Relaxed structures from a DFT study of these cases:
- the reaction [C4H12NSi]* + Ru(dmbd)(CO)3 → [C4H12NSi]Ru(dmbd)(CO)2* + CO (Ru(dmbd)(CO)3 = tricarbonyl(2,3-dimethylbutadiene)ruthenium) at a full inhibitor layer of bis(dimethylamino)dimethylsilane (bound by SiMe2(NMe2)2 + H* → SiC4H12N* + C2H7N; 2.1 per nm²) on amorphous SiO2 with 4.1 OH per nm²
- tricarbonyl(2,3-dimethylbutadiene)ruthenium adsorbed on a full inhibitor layer of bis(dimethylamino)dimethylsilane (bound by SiMe2(NMe2)2 + H* → SiC4H12N* + C2H7N; 2.1 per nm²) on amorphous SiO2 with 4.1 OH per nm²
- the reaction [C4H12NSi]* + Ru(dmbd)(CO)3 → [C4H12NSi]Ru(dmbd)(CO)2* + CO (Ru(dmbd)(CO)3 = tricarbonyl(2,3-dimethylbutadiene)ruthenium) at a full inhibitor layer of bis(dimethylamino)dimethylsilane (bound by SiMe2(NMe2)2 + H* → SiC4H12N* + C2H7N; 2.1 per nm²), less one molecule per cell, on amorphous SiO2 with 4.1 OH per nm²
- tricarbonyl(2,3-dimethylbutadiene)ruthenium adsorbed on a full inhibitor layer of bis(dimethylamino)dimethylsilane (bound by SiMe2(NMe2)2 + H* → SiC4H12N* + C2H7N; 2.1 per nm²), less one molecule per cell, on amorphous SiO2 with 4.1 OH per nm²
- the reaction O-H* + Ru(dmbd)(CO)3 → O-Ru(CO)3(dmbd·H)* (Ru(dmbd)(CO)3 = tricarbonyl(2,3-dimethylbutadiene)ruthenium) at a full inhibitor layer of bis(dimethylamino)dimethylsilane (bound by SiMe2(NMe2)2 + H* → SiC4H12N* + C2H7N; 2.1 per nm²), less one molecule per cell, on amorphous SiO2 with 4.1 OH per nm²
- the reaction O-H* + Ru(dmbd)(CO)3 → O-Ru(CO)3(dmbd·H)* (Ru(dmbd)(CO)3 = tricarbonyl(2,3-dimethylbutadiene)ruthenium) at a full inhibitor layer of bis(dimethylamino)dimethylsilane (bound by SiMe2(NMe2)2 + H* → SiC4H12N* + C2H7N; 2.1 per nm²) on amorphous SiO2 with 4.1 OH per nm²
- the reaction Ru(dmbd)(CO)3 → Ru(dmbd)(CO)2* + CO (Ru(dmbd)(CO)3 = tricarbonyl(2,3-dimethylbutadiene)ruthenium) at a full inhibitor layer of bis(dimethylamino)dimethylsilane (bound by SiMe2(NMe2)2 + H* → SiC4H12N* + C2H7N; 2.1 per nm²) on amorphous SiO2 with 4.1 OH per nm²

They can include metastable forms and reference structures, such as a clean host or a free molecule. Learned potentials proposed many of the starting structures, and made any amorphous part.

A slab (C21H55N3O63RuSi32), relaxed in r2SCAN+rVV10 with the first 34 atoms held:
175
Lattice="12.0481 0 0 -0.1842 12.0409 0 0 0 30" pbc="T T F"
H 6.495 8.504 6
H 1.397 2.37 6.221
H 5.891 4.253 6.189
H 11.44 11.547 6.236
O 0.269 11.591 6.618
O 0.771 2.226 6.933
O 8.161 3.645 7.092
H 10.633 4.226 7.212
Si 6.606 3.958 7.436
Si 6.571 8.685 7.449
Si 0.771 0.764 7.654
O 7.192 10.182 7.744
H 2.94 4.14 7.884
Si 9.444 3.98 8.027
O 5.941 2.668 8.148
O 7.549 7.546 8.092
O 5.076 8.57 8.086
O 2.237 0.405 8.21
O 6.488 5.182 8.481
O 9.145 0.083 8.704
O 11.695 0.874 8.784
O 9.067 5.368 8.81
O 3.884 10.753 8.875
O 9.703 2.679 8.951
Si 7.654 6.183 8.968
Si 7.948 10.878 9.001
Si 3.326 0.06 9.346
Si 10.2 1.178 9.301
Si 4.285 9.267 9.312
O 8.806 9.659 9.647
O 2.968 8.441 9.835
O 6.863 11.426 10.101
O 5.329 9.28 10.562
O 2.308 11.819 10.685
Si 3.005 4.297 9.335
O 3.004 5.893 9.47
O 4.472 1.163 9.661
Si 5.363 2.516 9.668
O 4.376 3.744 9.99
O 1.794 3.611 10.171
O 7.302 6.469 10.512
Si 2.849 7.025 10.58
O 6.529 2.625 10.805
O 10.346 1.095 10.903
Si 9.194 9.474 11.212
O 1.415 6.809 11.302
O 10.678 10.02 11.445
O 11.726 3.253 11.583
O 4.141 7.032 11.578
Si 1.291 3.321 11.688
O 9.015 7.965 11.735
Si 7.101 11.485 11.706
O 9.041 3.159 11.811
Si 4.983 8.394 11.914
O 7.972 0.85 12.019
Si 10.451 2.337 11.952
Si 7.605 2.419 12.005
Si 7.68 7.068 11.956
Si 2.006 0.305 12.13
O 8.159 10.34 12.11
O 1.986 1.94 12.227
O 0.307 11.862 12.32
O 6.413 7.941 12.525
O 1.657 4.59 12.666
Si 11.447 10.607 12.735
O 5.863 11.338 12.739
Si 1.129 6.136 12.756
O 3.994 9.251 12.858
O 8.009 5.903 13.003
O 0.348 9.384 13.196
O 11.645 6.205 13.292
O 2.736 11.614 13.255
O 10.737 1.772 13.432
H 4.891 5.599 13.387
O 7.064 2.704 13.508
O 1.897 7.161 13.779
O 10.376 11.176 13.829
Si 3.355 10.275 13.941
H 5.163 3.966 13.989
C 4.782 4.95 14.259
Si 1.122 8.513 14.32
H 7.889 10.191 14.351
Si 5.935 11.284 14.393
Si 10.282 0.626 14.471
H 3.708 4.867 14.451
Si 8.484 5.752 14.549
O 8.715 0.893 14.76
O 9.173 4.31 14.763
Si 11.23 6.586 14.847
Si 7.382 1.813 14.859
O 9.638 6.864 14.872
O 2.284 9.483 14.87
O 7.107 10.297 14.904
O 4.536 10.706 14.937
O 6.177 0.742 14.987
O -0.038 7.965 15.307
H 8.787 3.786 15.488
O 7.219 6.012 15.511
Si 5.62 5.689 15.73
H 3.885 7.427 15.653
O 11.101 0.73 15.847
O 11.732 5.422 15.811
H 1.698 0.754 15.868
H 5.462 8.127 16.022
O 7.491 2.743 16.164
H 4.172 3.188 16.192
C 4.801 7.282 16.232
H 10.216 9.64 16.217
H 1.704 3.396 16.314
H 6.766 3.428 16.442
H 2.709 11.602 16.407
C 1.988 0.103 16.694
H 0.184 2.641 16.733
H 8.961 10.674 16.922
N 5.661 4.45 16.992
C 9.986 10.311 17.046
N 0.74 11.195 16.992
C 0.936 3.345 17.091
H 2.348 6.206 17.133
Si 11.163 11.749 17.132
C 4.524 3.543 17.161
Si 0.224 5.032 17.326
H 4.525 7.32 17.288
H 5.044 10.203 17.441
H 2.044 9.643 17.533
H 5.845 11.83 17.496
H 2.25 0.735 17.554
H 10.13 3.305 17.588
H 9.039 4.696 17.636
H 4.836 2.671 17.745
H 3.69 4.017 17.69
C 1.517 6.261 17.842
H 1.157 7.29 17.827
H 7.633 8.627 17.805
C 1.182 10.186 17.939
H 1.396 2.943 17.995
H 10.008 9.72 17.966
C 5.679 10.883 17.998
H 0.387 9.46 18.124
C 9.835 4.17 18.183
H 6.977 5.612 18.162
C 6.158 4.902 18.295
N 10.97 5.037 18.445
H 6.085 8.256 18.545
H 9.856 6.846 18.595
C 11.029 0.679 18.69
H 7.036 0.994 18.703
H 11.615 1.598 18.736
C 7.009 8.814 18.686
H 9.973 0.946 18.787
H 1.913 6.05 18.839
C 6.728 10.284 18.779
H 6.535 4.049 18.868
H 5.367 5.385 18.883
H 1.489 10.613 18.908
H 9.402 3.798 19.12
C 10.577 6.233 19.164
H 11.445 6.852 19.392
H 11.3 0.079 19.564
C 7.209 0.493 19.649
H 7.525 8.419 19.56
C 7.429 11.154 19.665
O 3.379 1.468 19.824
C 4.138 0.615 19.934
H 10.1 5.965 20.115
H 9.436 10.574 20.098
Ru 5.266 11.279 20.122
O 3.465 8.817 20.221
C 4.119 9.759 20.228
H 7.636 1.128 20.417
C 8.48 10.666 20.619
H 8.24 9.697 21.054
H 8.619 11.381 21.43
C 5.515 11.396 22.017
O 5.709 11.461 23.144

A slab (C21H55N3O63RuSi32), relaxed in r2SCAN+rVV10 with the first 34 atoms held:
175
Lattice="12.0481 0 0 -0.1842 12.0409 0 0 0 30" pbc="T T F"
H 6.495 8.504 6
H 1.397 2.37 6.221
H 5.891 4.253 6.189
H 11.44 11.547 6.236
O 0.269 11.591 6.618
O 0.771 2.226 6.933
O 8.161 3.645 7.092
H 10.633 4.226 7.212
Si 6.606 3.958 7.436
Si 6.571 8.685 7.449
Si 0.771 0.764 7.654
O 7.192 10.182 7.744
H 2.94 4.14 7.884
Si 9.444 3.98 8.027
O 5.941 2.668 8.148
O 7.549 7.546 8.092
O 5.076 8.57 8.086
O 2.237 0.405 8.21
O 6.488 5.182 8.481
O 9.145 0.083 8.704
O 11.695 0.874 8.784
O 9.067 5.368 8.81
O 3.884 10.753 8.875
O 9.703 2.679 8.951
Si 7.654 6.183 8.968
Si 7.948 10.878 9.001
Si 3.326 0.06 9.346
Si 10.2 1.178 9.301
Si 4.285 9.267 9.312
O 8.806 9.659 9.647
O 2.968 8.441 9.835
O 6.863 11.426 10.101
O 5.329 9.28 10.562
O 2.308 11.819 10.685
Si 3.009 4.297 9.335
O 3.008 5.893 9.472
O 4.472 1.163 9.66
Si 5.365 2.515 9.668
O 4.38 3.744 9.99
O 1.798 3.608 10.168
O 7.306 6.465 10.515
Si 2.847 7.025 10.58
O 6.531 2.62 10.805
O 10.348 1.096 10.903
Si 9.195 9.472 11.211
O 1.41 6.805 11.298
O 10.68 10.019 11.437
O 11.729 3.257 11.577
O 4.137 7.037 11.579
Si 1.294 3.321 11.685
O 9.018 7.963 11.733
Si 7.103 11.483 11.706
O 9.043 3.16 11.802
Si 10.454 2.341 11.947
Si 4.984 8.396 11.917
O 7.976 0.847 12.024
Si 7.61 2.416 12.003
Si 7.684 7.065 11.959
Si 2.008 0.305 12.13
O 8.157 10.336 12.108
O 1.986 1.939 12.226
O 0.31 11.858 12.322
O 6.414 7.938 12.524
O 1.664 4.589 12.661
Si 11.442 10.607 12.731
O 5.862 11.338 12.738
Si 1.133 6.134 12.755
O 4.001 9.254 12.868
O 8.02 5.908 13.011
O 0.332 9.381 13.206
H 4.96 5.598 13.291
O 11.654 6.189 13.307
O 2.74 11.617 13.256
O 10.737 1.782 13.428
O 7.078 2.705 13.508
O 1.904 7.167 13.766
O 10.362 11.184 13.809
H 5.206 3.968 13.907
Si 3.355 10.279 13.947
C 4.818 4.954 14.159
H 3.738 4.872 14.312
Si 1.124 8.51 14.318
H 7.892 10.195 14.377
Si 5.932 11.29 14.391
Si 10.292 0.632 14.466
Si 8.483 5.758 14.563
O 8.729 0.904 14.782
O 9.163 4.314 14.792
Si 7.39 1.819 14.861
Si 11.24 6.57 14.862
O 9.648 6.858 14.887
O 2.274 9.494 14.871
O 7.097 10.299 14.911
O 4.533 10.716 14.946
O 6.185 0.747 14.982
O -0.02 7.948 15.314
H 8.76 3.792 15.51
O 7.205 6.023 15.509
Si 5.598 5.684 15.665
H 5.237 8.11 15.685
O 11.142 0.715 15.824
O 11.745 5.409 15.832
H 3.707 7.248 15.823
H 4.135 3.178 16.047
H 1.674 0.884 16.057
H 10.372 9.594 16.061
O 7.477 2.753 16.166
C 4.745 7.256 16.16
H 6.733 3.426 16.423
H 2.693 11.687 16.461
H 1.536 3.281 16.615
C 1.993 0.179 16.825
H 9.026 10.503 16.77
N 5.589 4.437 16.918
C 10.073 10.216 16.904
H 11.988 2.668 16.972
C 4.448 3.526 17.031
N 0.75 11.272 17.116
Si 11.138 11.72 17.111
H 4.744 7.428 17.238
C 0.716 3.342 17.335
H 2.368 6.057 17.278
Si 0.128 5.092 17.402
H 3.593 3.998 17.529
H 5.283 10.617 17.549
H 6.508 11.88 17.546
H 4.736 2.649 17.62
H 6.568 8.634 17.581
H 2.043 9.678 17.55
H 2.304 0.756 17.712
H 8.918 4.852 17.671
H 1.234 7.303 17.761
H 10.113 9.597 17.803
H 9.973 3.447 17.877
C 1.49 6.252 17.899
C 1.2 10.214 18.001
H 6.812 5.641 18.147
C 6.019 4.898 18.243
H 0.4 9.491 18.174
C 5.95 11.193 18.192
H 1.08 2.98 18.298
C 9.688 4.403 18.317
H 9.762 7.098 18.349
H 8.176 8.575 18.409
C 7.166 8.96 18.422
H 9.695 0.936 18.457
N 10.841 5.273 18.465
C 10.718 0.583 18.627
H 6.408 4.061 18.83
H 5.188 5.351 18.8
H 11.329 1.443 18.903
H 1.783 6.109 18.941
C 6.911 10.289 18.903
H 5.346 11.796 18.87
C 10.469 6.566 19.007
H 1.536 10.591 18.979
H 11.348 7.197 19.144
H 9.225 4.205 19.291
H 10.506 11.941 19.482
O 3.513 8.366 19.647
H 9.985 6.446 19.983
C 4.601 8.536 19.973
H 9.113 9.094 20.061
C 7.58 10.662 20.106
H 8.26 0.678 20.366
Ru 6.417 8.813 20.493
H 6.548 0.338 20.63
C 8.44 9.668 20.688
C 6.934 7.004 20.809
C 7.37 11.988 20.774
O 7.288 5.927 20.989
H 8.836 9.89 21.673
H 7.562 11.913 21.844
C 5.927 9.289 22.278
O 5.666 9.597 23.351

A slab (C21H55N3O63RuSi32), relaxed in r2SCAN+rVV10 with the first 34 atoms held:
175
Lattice="12.0481 0 0 -0.1842 12.0409 0 0 0 30" pbc="T T F"
H 6.495 8.504 6
H 1.397 2.37 6.221
H 5.891 4.253 6.189
H 11.44 11.547 6.236
O 0.269 11.591 6.618
O 0.771 2.226 6.933
O 8.161 3.645 7.092
H 10.633 4.226 7.212
Si 6.606 3.958 7.436
Si 6.571 8.685 7.449
Si 0.771 0.764 7.654
O 7.192 10.182 7.744
H 2.94 4.14 7.884
Si 9.444 3.98 8.027
O 5.941 2.668 8.148
O 7.549 7.546 8.092
O 5.076 8.57 8.086
O 2.237 0.405 8.21
O 6.488 5.182 8.481
O 9.145 0.083 8.704
O 11.695 0.874 8.784
O 9.067 5.368 8.81
O 3.884 10.753 8.875
O 9.703 2.679 8.951
Si 7.654 6.183 8.968
Si 7.948 10.878 9.001
Si 3.326 0.06 9.346
Si 10.2 1.178 9.301
Si 4.285 9.267 9.312
O 8.806 9.659 9.647
O 2.968 8.441 9.835
O 6.863 11.426 10.101
O 5.329 9.28 10.562
O 2.308 11.819 10.685
Si 3.006 4.297 9.335
O 3.006 5.893 9.47
O 4.472 1.163 9.66
Si 5.364 2.515 9.668
O 4.377 3.744 9.99
O 1.795 3.612 10.171
O 7.303 6.469 10.513
Si 2.849 7.025 10.58
O 6.53 2.624 10.805
O 10.346 1.096 10.903
Si 9.194 9.474 11.212
O 1.414 6.808 11.301
O 10.677 10.021 11.445
O 11.726 3.254 11.582
O 4.14 7.032 11.578
Si 1.291 3.322 11.688
O 9.015 7.965 11.735
Si 7.101 11.485 11.706
O 9.041 3.159 11.81
Si 4.983 8.395 11.915
O 7.973 0.849 12.021
Si 10.451 2.338 11.952
Si 7.605 2.418 12.006
Si 7.68 7.067 11.957
Si 2.007 0.306 12.13
O 8.157 10.339 12.109
O 1.986 1.941 12.227
O 0.307 11.863 12.32
O 6.413 7.941 12.525
O 1.657 4.591 12.666
Si 11.446 10.609 12.735
O 5.861 11.339 12.737
Si 1.129 6.137 12.755
O 3.994 9.252 12.859
O 8.009 5.904 13.005
O 0.345 9.386 13.197
O 11.645 6.206 13.292
O 2.736 11.615 13.255
O 10.738 1.775 13.432
H 4.908 5.593 13.373
O 7.066 2.704 13.509
O 1.896 7.163 13.777
O 10.374 11.179 13.827
Si 3.355 10.276 13.941
H 5.167 3.962 13.985
C 4.788 4.95 14.247
Si 1.121 8.514 14.319
H 7.882 10.181 14.334
H 3.713 4.873 14.429
Si 5.935 11.285 14.391
Si 10.285 0.629 14.472
Si 8.482 5.755 14.552
O 8.719 0.899 14.767
O 9.168 4.312 14.77
Si 11.231 6.586 14.847
Si 7.383 1.815 14.861
O 9.638 6.865 14.874
O 2.282 9.486 14.87
O 7.109 10.297 14.897
O 4.536 10.707 14.937
O 6.18 0.742 14.986
O -0.037 7.964 15.307
H 8.778 3.788 15.494
O 7.216 6.019 15.512
H 3.866 7.414 15.641
Si 5.616 5.692 15.722
O 11.109 0.73 15.845
O 11.734 5.421 15.81
H 1.704 0.764 15.893
H 5.441 8.132 15.983
O 7.485 2.746 16.166
H 4.157 3.201 16.182
C 4.788 7.285 16.212
H 10.242 9.635 16.2
H 1.684 3.38 16.342
H 6.758 3.428 16.441
H 2.711 11.603 16.422
C 1.993 0.106 16.714
H 0.156 2.645 16.765
H 8.97 10.66 16.888
N 5.65 4.457 16.986
C 9.995 10.303 17.027
N 0.742 11.201 17.009
C 0.913 3.345 17.117
H 2.36 6.184 17.134
Si 11.161 11.747 17.131
C 4.506 3.556 17.151
Si 0.219 5.042 17.331
H 4.523 7.338 17.27
H 5.171 10.21 17.381
H 2.035 9.636 17.539
H 5.977 11.829 17.531
H 2.259 0.732 17.577
H 10.118 3.324 17.632
H 9.034 4.721 17.638
H 4.809 2.684 17.739
H 3.672 4.038 17.675
H 7.728 8.6 17.733
C 1.525 6.262 17.836
H 1.179 7.296 17.801
H 10.007 9.711 17.946
H 1.366 2.948 18.028
C 1.18 10.186 17.95
C 5.793 10.862 17.984
H 0.379 9.467 18.138
C 9.825 4.206 18.203
H 6.964 5.616 18.159
C 6.143 4.909 18.291
N 10.962 5.074 18.448
H 6.166 8.213 18.433
H 9.857 6.891 18.549
C 7.092 8.757 18.612
C 10.998 0.669 18.688
H 7.129 0.934 18.824
H 9.939 0.933 18.766
H 11.581 1.588 18.753
H 1.911 6.063 18.838
C 6.818 10.222 18.765
H 6.515 4.056 18.866
H 5.351 5.395 18.875
H 1.496 10.609 18.918
H 9.386 3.861 19.148
C 10.572 6.289 19.136
H 11.442 6.909 19.352
H 7.59 8.321 19.477
H 11.252 0.063 19.563
C 7.272 0.387 19.749
C 7.496 11.048 19.709
O 3.478 1.387 19.836
C 4.214 0.514 19.941
O 3.517 8.692 20.046
H 10.09 6.046 20.09
C 4.174 9.631 20.118
Ru 5.321 11.156 20.114
H 9.497 10.462 20.169
H 7.679 0.983 20.559
C 8.524 10.517 20.665
H 8.282 9.523 21.038
H 8.631 11.187 21.518
C 5.51 11.186 22.018
O 5.66 11.213 23.154

A slab (C12H45N3O60Si32), relaxed in r2SCAN+rVV10 with the first 34 atoms held:
152
Lattice="12.0481 0 0 -0.1842 12.0409 0 0 0 27.5" pbc="T T F"
H 6.495 8.504 6
H 1.397 2.37 6.221
H 5.891 4.253 6.189
H 11.44 11.547 6.235
O 0.269 11.591 6.618
O 0.771 2.226 6.933
O 8.161 3.645 7.092
H 10.633 4.226 7.212
Si 6.606 3.958 7.436
Si 6.571 8.685 7.449
Si 0.771 0.764 7.654
O 7.192 10.182 7.743
H 2.94 4.14 7.884
Si 9.444 3.98 8.027
O 5.941 2.668 8.148
O 7.549 7.546 8.092
O 5.076 8.57 8.086
O 2.237 0.405 8.21
O 6.488 5.182 8.481
O 9.145 0.083 8.704
O 11.695 0.874 8.784
O 9.067 5.368 8.81
O 3.884 10.753 8.875
O 9.703 2.679 8.951
Si 7.654 6.183 8.968
Si 7.948 10.878 9
Si 3.326 0.06 9.347
Si 10.2 1.178 9.301
Si 4.285 9.267 9.312
O 8.806 9.659 9.647
O 2.968 8.441 9.835
O 6.863 11.426 10.101
O 5.329 9.28 10.562
O 2.308 11.819 10.685
Si 3.006 4.294 9.335
O 3.012 5.89 9.467
O 4.473 1.162 9.661
Si 5.364 2.515 9.666
O 4.376 3.741 9.991
O 1.794 3.607 10.169
O 7.308 6.463 10.517
Si 2.853 7.023 10.575
O 6.535 2.627 10.797
O 10.348 1.097 10.904
Si 9.191 9.473 11.213
O 1.418 6.803 11.293
O 10.677 10.014 11.443
O 11.731 3.253 11.593
O 4.142 7.034 11.576
Si 1.296 3.317 11.688
O 9.014 7.965 11.738
Si 7.097 11.487 11.706
O 9.045 3.156 11.817
Si 4.984 8.396 11.915
O 7.97 0.852 12.018
Si 10.455 2.334 11.958
Si 7.605 2.421 12.002
Si 7.681 7.064 11.961
Si 2.005 0.3 12.131
O 8.153 10.34 12.109
O 1.986 1.934 12.228
O 0.308 11.85 12.323
O 6.414 7.94 12.525
O 1.677 4.585 12.661
Si 1.146 6.13 12.748
Si 11.443 10.599 12.736
O 5.854 11.349 12.735
O 4.002 9.251 12.868
O 8.01 5.909 13.019
O 0.337 9.374 13.207
O 11.664 6.19 13.289
O 2.735 11.61 13.256
O 10.746 1.763 13.436
O 7.048 2.713 13.498
H 4.898 5.761 13.464
O 1.912 7.162 13.764
O 10.363 11.17 13.819
Si 3.357 10.275 13.948
H 5.131 4.105 14.01
C 4.775 5.091 14.315
Si 1.13 8.503 14.318
H 7.868 10.188 14.322
Si 5.924 11.298 14.39
Si 10.27 0.617 14.467
H 3.702 5.026 14.51
Si 8.512 5.731 14.554
O 8.705 0.904 14.744
O 9.206 4.286 14.738
Si 7.372 1.824 14.848
Si 11.26 6.558 14.847
O 9.67 6.837 14.882
O 2.281 9.484 14.874
O 7.099 10.311 14.889
O 4.529 10.718 14.947
O 6.168 0.754 14.985
O -0.012 7.936 15.315
H 8.817 3.762 15.462
O 7.275 5.966 15.553
O 11.78 5.386 15.797
Si 5.665 5.737 15.798
H 5.422 8.162 15.766
O 11.07 0.688 15.858
H 1.636 0.741 16.13
O 7.495 2.76 16.147
H 4.144 3.256 16.135
H 10.173 9.543 16.188
H 3.916 7.426 16.315
H 6.768 3.428 16.434
C 5.003 7.365 16.388
H 1.631 3.265 16.464
H 2.598 11.5 16.554
H 8.857 10.584 16.748
H 0.06 2.598 16.838
C 1.896 0.005 16.891
N 5.641 4.454 17.014
C 9.87 10.238 16.973
C 4.487 3.56 17.123
N 0.612 11.119 17.095
Si 11.031 11.677 17.137
C 0.826 3.283 17.202
H 2.401 6.038 17.217
Si 0.193 5.012 17.341
H 5.288 7.584 17.42
H 1.854 9.494 17.536
H 9.001 4.712 17.6
H 4.775 2.655 17.668
H 10.078 3.316 17.726
H 3.652 4.025 17.66
H 2.176 0.547 17.809
H 1.239 7.233 17.764
C 1.533 6.188 17.864
H 9.81 9.679 17.911
H 0.17 9.299 18.037
C 0.989 10.016 17.958
H 1.221 2.899 18.144
C 9.777 4.241 18.22
C 6.133 4.831 18.342
H 6.955 5.542 18.252
N 10.912 5.121 18.423
H 9.8 6.934 18.351
H 9.735 0.934 18.636
C 10.771 0.586 18.679
H 11.41 1.454 18.846
H 6.505 3.948 18.869
H 5.342 5.287 18.95
H 1.851 6.014 18.895
C 10.506 6.39 18.998
H 1.263 10.341 18.975
H 9.316 3.973 19.179
H 11.37 7.031 19.174
H 10.677 11.975 19.552
H 10.01 6.228 19.963

A slab (C21H55N3O63RuSi32), relaxed in r2SCAN+rVV10 with the first 34 atoms held:
175
Lattice="12.0481 0 0 -0.1842 12.0409 0 0 0 30" pbc="T T F"
H 6.495 8.504 6
H 1.397 2.37 6.221
H 5.891 4.253 6.189
H 11.44 11.547 6.236
O 0.269 11.591 6.618
O 0.771 2.226 6.933
O 8.161 3.645 7.092
H 10.633 4.226 7.212
Si 6.606 3.958 7.436
Si 6.571 8.685 7.449
Si 0.771 0.764 7.654
O 7.192 10.182 7.744
H 2.94 4.14 7.884
Si 9.444 3.98 8.027
O 5.941 2.668 8.148
O 7.549 7.546 8.092
O 5.076 8.57 8.086
O 2.237 0.405 8.21
O 6.488 5.182 8.481
O 9.145 0.083 8.704
O 11.695 0.874 8.784
O 9.067 5.368 8.81
O 3.884 10.753 8.875
O 9.703 2.679 8.951
Si 7.654 6.183 8.968
Si 7.948 10.878 9.001
Si 3.326 0.06 9.346
Si 10.2 1.178 9.301
Si 4.285 9.267 9.312
O 8.806 9.659 9.647
O 2.968 8.441 9.835
O 6.863 11.426 10.101
O 5.329 9.28 10.562
O 2.308 11.819 10.685
Si 3.019 4.297 9.332
O 3.039 5.894 9.461
O 4.474 1.159 9.659
Si 5.365 2.51 9.659
O 4.383 3.736 9.995
O 1.802 3.615 10.159
O 7.315 6.448 10.525
Si 2.854 7.021 10.571
O 6.567 2.611 10.747
O 10.362 1.115 10.907
Si 9.17 9.462 11.222
O 1.409 6.785 11.268
O 10.645 10.017 11.488
O 11.738 3.289 11.574
O 4.126 7.039 11.593
Si 1.306 3.328 11.678
Si 7.105 11.515 11.698
O 9.055 3.174 11.815
O 8.995 7.955 11.756
Si 4.98 8.395 11.915
O 7.992 0.869 12.025
Si 7.611 2.44 11.974
Si 10.472 2.363 11.952
Si 7.665 7.044 11.981
Si 1.984 0.298 12.125
O 8.117 10.33 12.108
O 1.963 1.929 12.207
O 0.294 11.835 12.337
O 6.408 7.946 12.523
O 1.714 4.588 12.651
Si 1.168 6.128 12.737
O 5.844 11.417 12.714
Si 11.378 10.636 12.788
O 4.029 9.283 12.868
O 7.953 5.905 13.069
O 2.719 11.615 13.249
O 11.695 6.135 13.307
O 0.211 9.402 13.349
O 10.786 1.829 13.445
O 6.97 2.788 13.416
O 1.909 7.208 13.716
O 10.269 11.277 13.804
Si 3.359 10.292 13.94
H 4.72 5.666 13.994
H 7.82 10.141 14.188
Si 1.113 8.504 14.349
Si 5.939 11.337 14.353
Si 10.213 0.722 14.479
Si 8.458 5.739 14.61
O 8.687 1.168 14.748
O 9.039 4.215 14.744
Si 7.334 2.061 14.841
O 7.153 10.398 14.837
H 5.189 4.2 14.852
Si 11.277 6.491 14.859
O 9.694 6.777 14.879
O 2.292 9.484 14.856
O 4.531 10.803 14.923
O 6.224 0.785 14.993
C 4.74 5.185 14.977
H 5.436 8.304 14.963
O 3.198 2.304 15.137
H 9.82 4.117 15.302
H 3.704 5.063 15.298
O 0.046 7.823 15.37
O 7.312 6.094 15.652
H 1.354 0.7 15.805
O 11.653 5.247 15.812
O 10.956 0.709 15.902
C 4.038 2.134 15.884
C 5.199 7.98 15.976
H 10.18 9.488 16.032
O 6.921 2.866 16.136
H 4.125 8.106 16.124
Si 5.74 6.22 16.151
H 2.455 11.594 16.199
C 1.724 0.017 16.568
H 8.813 10.433 16.625
H 5.717 8.653 16.661
H 1.652 3.174 16.806
H 2.303 6.199 16.76
C 9.838 10.133 16.843
N 0.549 11.042 16.851
Ru 5.571 1.494 17.01
H 7.777 0.108 17.07
H 0.025 2.584 17.105
Si 10.972 11.583 17.071
Si 0.212 5.038 17.366
H 1.916 9.549 17.414
H 1.996 0.615 17.455
C 0.783 3.287 17.453
C 1.623 6.215 17.616
C 4.526 12.038 17.721
H 7.238 4.374 17.756
N 5.695 5.793 17.824
H 9.505 6.651 17.784
H 1.304 7.247 17.765
H 9.804 9.53 17.755
C 1.03 10.056 17.806
C 7.392 0.724 17.888
H 7.985 1.637 17.934
H 0.258 9.304 17.984
H 6.758 10.24 17.967
H 9.356 4 18.207
H 11.059 7.393 18.183
O 4.071 11.109 18.211
H 4.219 7.219 18.318
C 6.817 5.109 18.441
H 1.082 3.013 18.467
N 11.015 5.32 18.506
H 2.189 5.904 18.496
C 10.354 6.615 18.483
C 5.067 2.353 18.56
C 10.921 0.339 18.736
H 7.608 5.815 18.737
H 9.96 0.849 18.822
C 5.04 6.672 18.777
H 1.308 10.501 18.774
H 11.717 1.055 18.948
C 10.143 4.239 18.937
C 6.976 10.499 19.003
H 10.719 3.333 19.12
H 5.738 7.409 19.207
C 7.184 11.991 19.154
H 7.873 9.942 19.288
H 6.492 4.596 19.352
O 4.682 2.837 19.524
H 9.976 6.872 19.48
H 10.764 11.614 19.517
H 4.629 6.086 19.609
H 6.153 10.124 19.614
H 7.76 2.562 19.67
H 9.645 4.512 19.874
C 7.559 0.508 20.367
C 7.801 1.971 20.582
H 8.783 2.133 21.043
H 7.064 2.387 21.279
H 7.23 10.689 21.485
C 7.398 11.752 21.636
H 8.363 11.871 22.143
H 6.826 0.078 22.339
